Relaxed crystal structures

KBaVS4 (P21/m), relaxed in PBE:
{"group": "P2_1/m", "cell": {"a": 6.869, "b": 6.791, "c": 9.033, "beta": 94.99}, "sites": [["Ba", "2e", 0.7869, 0.25, 0.5341], ["K", "2e", 0.7364, 0.75, 0.8995], ["V", "2e", 0.289, 0.25, 0.7025], ["S", "2e", 0.3254, 0.25, 0.4653], ["S", "2e", 0.568, 0.25, 0.8304], ["S", "4f", 0.1184, 0.9988, 0.7536]]}

CsBaVS4 (P21/m), relaxed in PBE:
{"group": "P2_1/m", "cell": {"a": 7.115, "b": 6.916, "c": 10.242, "beta": 114.89}, "sites": [["Ba", "2e", 0.8072, 0.25, 0.5438], ["Cs", "2e", 0.7164, 0.75, 0.9327], ["V", "2e", 0.3834, 0.25, 0.686], ["S", "2e", 0.3212, 0.25, 0.4606], ["S", "2e", 0.712, 0.25, 0.8192], ["S", "4f", 0.2361, 0.0015, 0.7294]]}

Ba2GeSe4 (P21/m), relaxed in PBE:
{"group": "P2_1/m", "cell": {"a": 7.504, "b": 7.179, "c": 9.358, "beta": 111.12}, "sites": [["Ba", "2e", 0.8141, 0.25, 0.5682], ["Ba", "2e", 0.6146, 0.75, 0.9191], ["Ge", "2e", 0.3713, 0.25, 0.6819], ["Se", "2e", 0.3323, 0.25, 0.4187], ["Se", "2e", 0.6874, 0.25, 0.8685], ["Se", "4f", 0.2145, 0.9923, 0.7447]]}

BaAl2Te4 (Cccm), relaxed in PBE:
{"group": "Cccm", "cell": {"a": 6.771, "b": 12.273, "c": 12.32}, "sites": [["Ba", "4a", 0, 0, 0.25], ["Al", "8l", 0.0009, 0.2561, 0], ["Te", "8k", 0.25, 0.25, 0.1662], ["Te", "8l", 0.7605, 0.0839, 0]]}
